Relaxed structures: amorphous Ge42S30Te28

A learned potential made each cell by melting and quenching, and DFT then relaxed it at 0 K.

A cell of the glass, with its volume free (Ge42S30Te28), relaxed in r2SCAN+rVV10:
100
Lattice="14.1547 0 0 0 14.1547 0 0 0 14.1547" pbc="T T T"
Ge 12.772 8.089 0.028
Ge 5.527 0.339 0.187
Te 6.032 3.871 0.176
Ge 9.016 8.883 0.516
Ge 4.189 5.605 0.695
Ge 10.2 5.664 0.749
S 8.258 6.788 0.85
Ge 7.795 12.167 0.84
Ge 2.053 0.711 0.874
Te 9.866 3.065 0.912
S 0.39 7.188 1.024
S 1.848 10.553 1.022
S 9.9 12.773 0.99
Ge 12.17 0.516 1.553
S 4.937 7.458 1.586
S 7.445 10.063 1.58
Ge 4.172 11.538 1.705
Te 11.259 9.186 1.859
S 2.573 4.715 1.953
Te 13.819 2.734 2.064
S 6.407 13.346 2.1
Ge 1.676 8.598 2.312
Ge 3.493 2.658 2.561
S 11.313 5.944 2.724
Ge 11.526 3.722 2.855
Ge 10.247 11.674 3.079
Te 12.773 12.704 3.379
Ge 7.692 4.27 3.509
Ge 3.566 7.34 3.517
Te 2.937 12.988 3.67
S 6.781 2.135 4.001
S 4.298 9.566 4.044
S 0.599 9.583 4.118
Ge 1.393 2.504 4.161
Ge 4.964 3.358 4.475
S 5.885 5.423 4.56
Ge 8.647 7.791 4.749
Ge 2.481 10.666 4.709
Te 9.265 13.791 4.703
S 0.958 4.606 5.14
Te 11.289 2.941 5.307
S 10.354 9.311 5.284
S 0.507 1.171 5.706
Te 6.515 11.844 5.712
Ge 11.808 13.878 5.656
Ge 8.883 4.11 5.754
S 6.957 8.538 6.296
S 9.241 6.211 6.57
Ge 7.402 0.113 6.674
Te 12.847 6.966 6.661
Ge 2.471 0.318 6.82
Te 4.105 2.676 6.947
Ge 13.35 4.251 6.947
Ge 2.546 4.771 6.856
Te 3.116 7.376 7.047
Ge 6.903 6.424 7.346
Te 2.256 10.894 7.35
Te 12.255 11.578 7.387
Ge 10.564 9.327 7.546
Ge 8.123 10.492 7.535
Ge 4.766 11.629 7.732
Te 7.95 3.018 8.01
Ge 0.773 6.934 8.199
S 11.929 1.085 8.488
S 5.066 13.614 8.624
S 1.194 4.718 8.685
Te 8.448 13.101 8.951
Ge 11.029 13.222 9.066
Te 1.757 1.245 9.246
Te 6.049 9.754 9.287
S 11.221 4.524 9.511
S 8.174 6.851 9.541
Ge 8.954 4.728 9.721
Ge 11.259 2.385 10.21
Ge 13.435 10.266 10.439
Ge 3.767 -0.001 10.646
Te 0.285 7.687 10.569
Te 4.488 5.102 10.702
S 5.643 1.559 10.926
S 9.419 1.628 11.129
Te 1.568 11.7 11.07
Ge 13.944 0.015 11.431
Te 11.58 12.623 11.53
Ge 3.405 8.691 11.579
Ge 7.033 6.484 11.692
S 8.259 4.505 11.828
Ge 6.591 10.417 11.839
S 12.654 2.234 11.965
Te 9.018 9.346 12.091
Ge 4.637 2.964 12.264
Te 2.778 6.163 12.613
Te 7.101 12.93 12.558
Te 2.192 2.353 12.825
Te 11.577 6.295 12.759
Ge 10.835 0.916 12.891
Ge 1.648 9.86 13.005
S 13.47 9.893 12.959
S 5.035 9.532 13.116
Te 13.985 13.445 14.122
S 3.555 13.256 14.152

A cell of the glass, with its volume free (Ge42S30Te28), relaxed in r2SCAN+rVV10:
100
Lattice="14.2004 0 0 0 14.2004 0 0 0 14.2004" pbc="T T T"
Te 4.723 5.117 0.114
Ge 8.631 6.625 0.12
Ge 0.827 7.78 0.373
S 4.679 12.556 0.379
S 5.394 8.932 0.665
Te 1.228 13.889 1.099
S 12.935 7.558 1.183
Ge 6.999 5.304 1.41
S 8.579 13.798 1.413
S 7.984 3.316 1.719
Te 9.235 8.563 1.812
Ge 0.75 11.389 1.829
Ge 13.245 1.344 1.859
Te 2.461 6.89 2.257
Te 12.415 11.177 2.396
Te 0.409 3.423 2.588
Ge 5.067 12.647 2.568
Ge 7.062 14.063 3.004
Ge 13.104 8.78 3.064
Te 11.135 1.096 3.322
Ge 6.678 2.307 3.289
S 10.929 4.91 3.33
S 6.63 6.447 3.286
Te 4.205 3.228 3.38
Te 3.031 13.923 3.607
Ge 10.098 6.945 3.742
Te 5.619 10.403 3.684
S 1.921 10.744 3.668
Ge 1.245 8.579 3.831
Ge 13.095 5.455 4.003
Ge 5.742 4.937 4.693
S 11.809 8.071 4.74
S 0.036 13.98 5.097
S 7.276 3.339 5.227
Te 8.222 13.34 5.221
S 1.845 4.546 5.36
Ge 12.656 1.416 5.479
Ge 2.821 2.411 5.819
Ge 6.141 11.829 5.765
Te 8.67 6.979 6.003
S 1.308 8.099 6.03
Ge 12.895 3.881 6.169
Ge 8.985 9.752 6.357
S 12.325 10.956 6.421
Te 4.041 13.311 6.351
Te 5.094 6.729 6.483
Ge 2.53 6.26 6.574
S 10.743 4.026 6.787
Ge 13.214 12.945 6.777
S 11.596 0.25 7.13
S 4.439 3.011 7.488
Te 6.585 10.14 7.622
Ge 5.722 0.894 7.685
Ge 10.829 6.942 7.711
S 1.084 1.745 8
Ge 7.498 4.196 8.33
Ge 0.081 3.774 8.437
S 0.495 12.498 8.423
S 10.016 9.2 8.463
S 8.804 2.197 8.594
Ge 11.928 10.475 8.646
Te 1.815 5.688 8.993
S 13.606 8.953 8.984
Ge 10.757 3.507 9.064
Ge 0.309 0.221 9.508
S 4.489 0.411 9.641
Te 9.3 5.856 9.721
Ge 3.94 2.54 9.76
Te 8.693 12.692 9.905
Ge 7.693 1.11 10.369
Te 12.075 0.378 10.506
Te 5.837 4.198 10.573
S 14.022 3.356 10.734
Ge 11.195 11.991 10.686
Ge 13.544 8.774 11.223
S 1.681 0.201 11.259
Ge 1.841 2.464 11.287
Te 3.74 7.985 11.338
Ge 11.696 6.141 11.435
Te 5.126 10.738 11.398
S 11.408 8.458 11.778
Te 0.602 10.983 11.931
Ge 7.329 12.214 12.191
Te 0.385 6.52 12.297
Te 9.274 1.802 12.456
S 7.505 7.241 12.476
Ge 7.111 3.511 13.027
Ge 13.225 14.092 13.017
Ge 5.376 7.397 13.197
Ge 11.425 11.197 13.289
Te 8.852 10.488 13.376
S 2.095 2.863 13.463
Ge 7.597 0.087 13.602
Te 5.432 1.516 13.682
Te 10.619 5.11 13.679
Ge 4.16 10.469 13.801
S 12.634 2.077 14.009
S 11.259 13.412 13.971
Ge 0.055 3.912 14.059
Ge 1.657 10.085 14.104

A cell of the glass, with its volume free (Ge42S30Te28), relaxed in r2SCAN+rVV10:
100
Lattice="14.2233 0 0 0 14.2233 0 0 0 14.2233" pbc="T T T"
Ge 1.049 0.6 0.092
Te 1.475 3.123 0.176
S 11.329 5.325 0.314
S 8.014 6.873 0.491
Ge 11.23 9.019 0.62
Ge 3.825 8.19 0.744
Te 10.021 11.603 0.874
S 6.821 12.004 0.973
Te 2.755 10.728 1.184
Te 4.702 1.236 1.257
Ge 10.746 3.455 1.427
Ge 7.375 8.88 1.468
Te 4.839 5.241 1.591
Ge 9.799 6.313 1.664
Te 12.699 11.185 1.674
Ge 6.462 3.185 2.301
Ge 6.259 13.668 2.321
Te 12.484 1.917 2.538
Te 1.047 13.904 2.62
S 10.671 8.084 2.703
Ge 0.753 3.036 2.774
S 9.426 4.504 2.957
Te 0.688 5.704 3.071
Te 5.085 9.065 3.279
Te 8.531 0.371 3.439
Ge 9.373 12.042 3.427
Ge 3.266 0.711 3.548
Ge 3.185 5.331 3.573
Te 0.224 9.265 4.154
S 7.73 10.788 4.243
Te 4.856 12.964 4.436
Ge 3.489 3.039 4.565
S 5.794 2.974 4.59
S 7.926 6.949 4.847
Ge 4 7.334 4.821
S 10.929 11.486 4.929
Ge 6.646 0.79 5.71
Te 11.758 6.003 5.676
Ge 11.88 2.421 5.813
Ge 2.225 8.802 5.81
S 1.439 0.283 5.997
Ge 9.055 10.805 6.095
Ge 6.083 7.063 6.154
Ge 13.34 8.087 6.214
Ge 0.564 12.282 6.403
S 11.874 0.199 6.499
Ge 9.411 6.764 6.542
S 2.955 3.356 6.714
Te 9.116 2.649 6.844
Te 2.918 11.016 6.927
S 6.397 9.187 7.013
S 1.027 7.453 7.19
S 13.536 3.442 7.346
Te 8.349 12.993 7.436
Ge 2.698 1.276 7.504
S 6.112 5.406 7.643
Ge 9.678 8.97 7.635
Ge 8.309 4.946 7.841
S 4.635 0.209 7.884
Te 12.146 9.749 7.869
Ge 11.808 4.727 8.587
Ge 12.472 14.213 8.641
S 3.801 7.932 9.029
Ge 13.803 1.996 9.053
Ge 5.7 9.027 9.123
Te 0.027 12.406 9.079
S 13.299 6.411 9.22
Ge 8.437 1.068 9.278
S 1.744 1.552 9.526
Ge 7.292 12.091 9.709
S 5.302 11.115 9.83
S 5.552 3.006 9.98
S 8.717 4.948 10.034
Ge 9.004 9.04 10.027
Te 2.39 4.699 10.067
Ge 4.781 0.698 10.219
S 7.106 7.927 10.406
Te 10.71 0.385 10.527
Ge 7.764 3.025 10.729
Ge 14.208 5.32 10.926
Ge 12.959 8.877 10.911
S 8.918 11.118 10.886
S 6.911 13.938 10.919
Ge 3.51 6.836 11.006
Te 12.628 3.222 11.119
S 2.024 10.13 11.404
Te 10.578 7.639 11.451
Ge 4.32 3.689 12.006
S 5.228 5.844 12.047
S 11.991 10.703 12.194
Te 2.718 13.745 12.634
Ge 2.385 8.261 12.685
Te 0.026 7.016 12.953
Ge 1.636 11.469 13.143
Te 12.947 0.14 13.216
Te 7.541 3.599 13.302
Ge 13.438 11.861 13.35
Ge 5.055 11.262 13.72
S 5.776 8.981 13.834
Te 9.481 1.789 14.049

A cell of the glass, with its volume free (Ge42S30Te28), relaxed in r2SCAN+rVV10:
100
Lattice="14.1797 0 0 0 14.1797 0 0 0 14.1797" pbc="T T T"
Ge 8.169 7.93 0.397
S 7.182 12.709 0.372
Ge 2.715 5.214 0.483
Te 5.31 5.365 0.619
Ge 13.44 3.073 0.705
Te 1.254 10.159 0.924
Te 11.652 5.112 1.032
Te 5.537 8.919 1.228
Ge 4.513 1.971 1.541
S 10.402 0.209 1.566
Ge 5.737 11.506 1.604
S 11.758 10.037 1.822
Te 3.737 13.26 1.805
Ge 8.938 1.961 1.852
Ge 12.371 1.3 2.212
Ge 8.954 11.011 2.424
Te 14.012 13.482 2.565
Ge 10.215 3.871 2.743
Ge 14.151 7.706 2.66
Te 2.012 5.893 2.941
Te 2.221 2.159 3.028
Ge 12.466 11.577 3.406
S 7.506 1.269 3.465
S 8.94 8.881 3.488
S 6.77 11.649 3.611
Ge 13.825 4.37 3.704
Te 8.408 5.324 3.821
Ge 6.572 9.288 4.215
Te 3.354 10.277 4.294
Te 11.532 2.419 4.501
Ge 1.078 9.036 4.549
Te 10.227 12.297 4.549
Te 12.666 6.622 4.613
Ge 7.343 3.131 4.713
S 5.263 3.946 4.671
Ge 3.568 2.584 5.162
Ge 9.967 9.633 5.558
Te 13.453 10.592 5.589
S 4.054 0.387 5.795
Ge 0.424 3.62 6.086
Te 0.031 0.996 6.421
Te 1.806 7.306 6.504
Te 7.616 10.557 6.715
Ge 4.134 11.315 6.67
S 2.608 3.777 6.757
Ge 8.085 2.791 7.055
S 5.323 7.33 7.133
Ge 2.269 0.116 7.324
Te 8.271 0.16 7.403
S 10.105 3.799 7.376
Ge 3.709 8.903 7.503
S 13.463 4.941 7.593
Te 11.043 0.023 7.743
S 8.923 7.044 7.655
S 2.133 12.148 7.759
Ge 5.288 0.907 7.908
Ge 7.155 8.302 7.951
S 6.774 3.911 8.391
S 5.474 12.954 8.922
S 3.228 1.328 9.002
Ge 11.036 2.383 8.967
Ge 8.737 5.177 9.18
Ge 1.247 7.406 9.159
S 13.325 8.207 9.159
Ge 12.925 3.903 9.497
S 2.94 8.766 9.694
S 11.323 10.816 9.809
S 13.486 13.812 10.096
Ge 6.944 0.391 10.165
Te 4.392 5.26 10.446
Te 6.659 9.185 10.351
Ge 11.224 13.095 10.438
Ge 3.562 13.306 10.373
S 9.527 2.307 10.561
S 11.718 5.302 10.706
Te 0.833 3.127 10.765
Ge 1.808 5.549 10.795
Ge 13.007 9.733 10.75
S 0.779 10.762 11.166
S 7.968 12.76 11.235
Ge 9.203 8.459 11.388
Ge 14.12 12.697 11.863
S 5.024 0.382 12.007
Ge 5.387 7.297 12.077
Ge 10.484 3.885 12.22
Te 4.35 10.902 12.218
Te 7.854 6.11 12.329
Ge 5.264 3.677 12.601
Ge 6.202 12.721 12.562
S 12.452 8.704 12.701
Te 12.256 1.857 12.798
S 1.527 13.796 12.973
Te 1.307 6.737 13.092
Ge 10.007 0.312 13.239
S 12.366 12.322 13.243
S 8.933 9.673 13.343
Te 7.964 2.164 13.7
Te 2.824 2.744 13.65
Ge 2.636 12.07 13.91
Ge 13.002 10.348 14.141

A cell of the glass, with its volume free (Ge42S30Te28), relaxed in r2SCAN+rVV10:
100
Lattice="14.1926 0 0 0 14.1926 0 0 0 14.1926" pbc="T T T"
S 14.003 6.192 0.045
Te 10.379 4.932 0.243
Te 6.564 3.951 0.644
Te 13.44 12.9 0.729
Ge 12.006 7.317 0.792
Ge 0.727 2.514 1.265
Ge 1.608 7.033 1.322
S 3.059 13.853 1.498
Ge 6.65 8.344 1.57
S 10.206 11.347 1.568
Ge 8.157 2.189 1.717
S 0.184 9.052 1.729
Ge 11.049 13.44 1.667
Te 12.433 3.016 1.791
Ge 0.97 0.208 2.098
Te 2.885 3.755 2.058
Te 6.186 10.866 2.12
S 8.755 7.892 2.186
S 5.142 7.218 2.831
Te 9.221 4.243 2.938
S 6.924 0.882 3.041
Ge 8.534 11.466 3.048
S 2.473 11.14 3.224
Te 12.207 6.768 3.496
Ge 0.644 6.393 3.589
Ge 0.812 9.752 3.783
Ge 8.421 13.73 4.039
Te 10.887 0.259 4.064
S 0.796 0.066 4.317
Ge 12.232 4.1 4.302
Ge 8.377 8.229 4.379
S 13.163 10.772 4.568
Ge 6.015 7.726 4.846
S 9.132 10.257 4.876
Ge 2.209 12.602 4.883
Te 0.747 4.213 4.955
S 1.495 8.014 4.965
S 4.252 13.397 5.159
S 9.604 6.822 5.595
Te 8.909 3.134 6.027
S 5.986 5.79 5.991
S 5.301 2.298 6.081
Te 4.868 9.577 6.205
Te 7.535 13.392 6.443
Ge 13.773 11.431 6.643
Ge 8.102 5.533 6.693
S 1.823 11.437 6.74
S 13.365 13.634 6.752
Ge 4.1 0.597 6.913
Ge 3.543 3.796 7.176
Ge 10.062 12.462 7.154
S 2.334 1.691 7.634
Ge 7.158 1.728 7.577
Ge 13.722 2.655 7.882
S 11.375 8.768 7.857
S 10.542 0.428 8.055
Te 11.325 4.209 8.206
Ge 5.048 8.558 8.585
Ge 13.023 10.068 8.604
S 5.079 13.732 8.655
Te 0.895 8.532 8.847
Ge 12.546 13.874 8.812
Ge 8.536 6.582 8.936
S 3.692 6.851 8.989
S 9.496 11.371 9.112
S 4.872 3.618 9.241
Te 1.004 4.541 9.244
S 7.193 8.37 9.35
Ge 10.844 7.449 9.629
S 4.351 10.428 9.701
Ge 8.879 1.008 9.861
S 13.431 1.411 9.85
Ge 12.753 5.752 9.902
Ge 12.761 11.905 10.244
Ge 2.883 2.786 10.364
Ge 10.353 3.147 10.471
Ge 5.093 5.674 10.479
Ge 2.275 10 10.474
Ge 4.59 0.715 10.563
Te 1.095 12.342 10.827
Ge 9.389 12.835 10.805
Te 8.166 4.822 10.913
Te 6.778 1.539 11.841
Te 10.181 8.662 11.85
S 11.374 12.362 11.931
Te 12.254 4.263 12.02
Ge 0.075 7.599 12.171
Te 3.212 4.734 12.314
Te 7.655 11.637 12.298
Te 4.196 12.985 12.388
Te 2.67 8.589 12.678
Ge 8.862 6.626 12.843
Te 0.872 1.742 12.938
S 13.343 9.611 12.858
Te 6.407 7.597 13.299
Ge 3.162 0.755 13.733
Ge 6.718 13.695 13.7
Ge 0.922 10.522 14.024
Ge 4.243 3.023 14.095
Te 9.605 0.808 14.177

A cell of the glass, with its volume free (Ge42S30Te28), relaxed in r2SCAN+rVV10:
100
Lattice="14.3447 0 0 0 14.3447 0 0 0 14.3447" pbc="T T T"
Ge 6.496 0.094 0.353
Ge 5.643 5.659 0.391
S 9.806 5.852 0.545
Ge 2.335 4.882 0.572
Ge 7.694 12.214 0.641
Te 1.672 9.668 0.735
S 7.953 1.778 0.782
S 3.955 6.915 1.207
S 12.102 8.647 1.239
Te 10.796 13.771 1.71
Ge 12.492 11.541 1.815
Te 0.115 5.918 1.944
Te 4.457 0.582 2.017
S 7.604 8.579 1.99
S 6.836 4.968 2.13
Ge 8.435 6.532 2.149
S 13.074 2.384 2.323
Te 0.473 13.098 2.405
Ge 3.947 3.419 2.786
Ge 1.302 8.04 2.817
Ge 12.774 0.429 3.37
Te 7.165 12.032 3.363
Te 3.523 10.832 3.929
Ge 9.581 12.967 3.902
S 1.862 3.03 4.038
Ge 13.795 3.799 4.004
S 14.168 9.371 4.016
Ge 5.895 14.296 4.081
S 11.608 6.687 4.333
Ge 0.997 11.3 4.28
Ge 9.351 6.527 4.412
S 7.382 1.583 4.452
Ge 3.074 8.383 4.589
S 5.009 3.657 4.779
S 4.986 7.315 4.768
Te 10.988 11.223 5.159
Ge 9.035 0.446 5.415
Ge 1.498 1.146 5.645
S 10.684 1.869 5.649
S 8.627 4.754 5.569
S 4.485 13.829 5.706
Ge 3.077 4.283 5.797
Ge 12.434 0.317 5.975
Te 8.676 8.376 6.135
S 13.828 2.214 6.179
Te 0.321 5.878 6.425
Ge 12.317 6.95 6.455
Ge 1.712 8.042 6.657
Te 0.613 12.103 6.732
Ge 5.788 7.624 6.965
Ge 5.189 1.039 7.312
S 2.92 2.354 7.263
Ge 9.083 6.052 7.35
S 12.336 9.04 7.332
S 5.264 9.985 7.343
Te 8.003 13.555 7.465
Ge 0.134 9.686 7.607
Ge 10.023 11.921 7.589
S 11.209 5.734 7.974
Te 3.225 7.022 8.559
Te 11.95 13.102 8.908
S 9.706 2.187 9.013
Te 9.249 9.962 9.088
S 4.469 14.084 9.07
Ge 1.714 3.264 9.185
Ge 6.747 10.955 9.226
Ge 4.225 9.319 9.29
Te 7.578 5.566 9.361
Te 0.659 0.814 9.56
Te 0.341 9.499 10.186
Ge 10.904 0.719 10.28
Ge 5.681 1.296 10.284
Te 2.566 11.066 10.326
Ge 9.208 3.85 10.438
S 6.045 9.081 10.523
S 13.021 3.685 10.596
S 3.523 2.726 10.797
Ge 13.082 1.533 11.262
Ge 4.344 4.854 11.652
Ge 11.232 4.385 11.772
Ge 2.38 0.843 11.991
S 7.735 3.314 12.04
Te 9.325 13.932 12.057
Te 1.955 6.062 12.432
Te 12.488 6.611 12.356
Te 5.059 14.196 12.515
Te 0.689 12.901 12.765
Te 9.353 9.439 12.859
S 6.609 6.875 13.139
Ge 9.023 1.909 13.183
Te 12.659 11.47 13.41
S 11.03 2.902 13.504
Ge 3.495 8.146 13.529
Ge 13.502 0.665 13.652
S 4.833 3.848 13.75
Ge 13.671 8.947 13.847
Te 5.596 10.828 14.041
Te 1.367 2.181 14.052
Ge 10.82 7.647 14.051
Ge 7.191 8.83 14.134
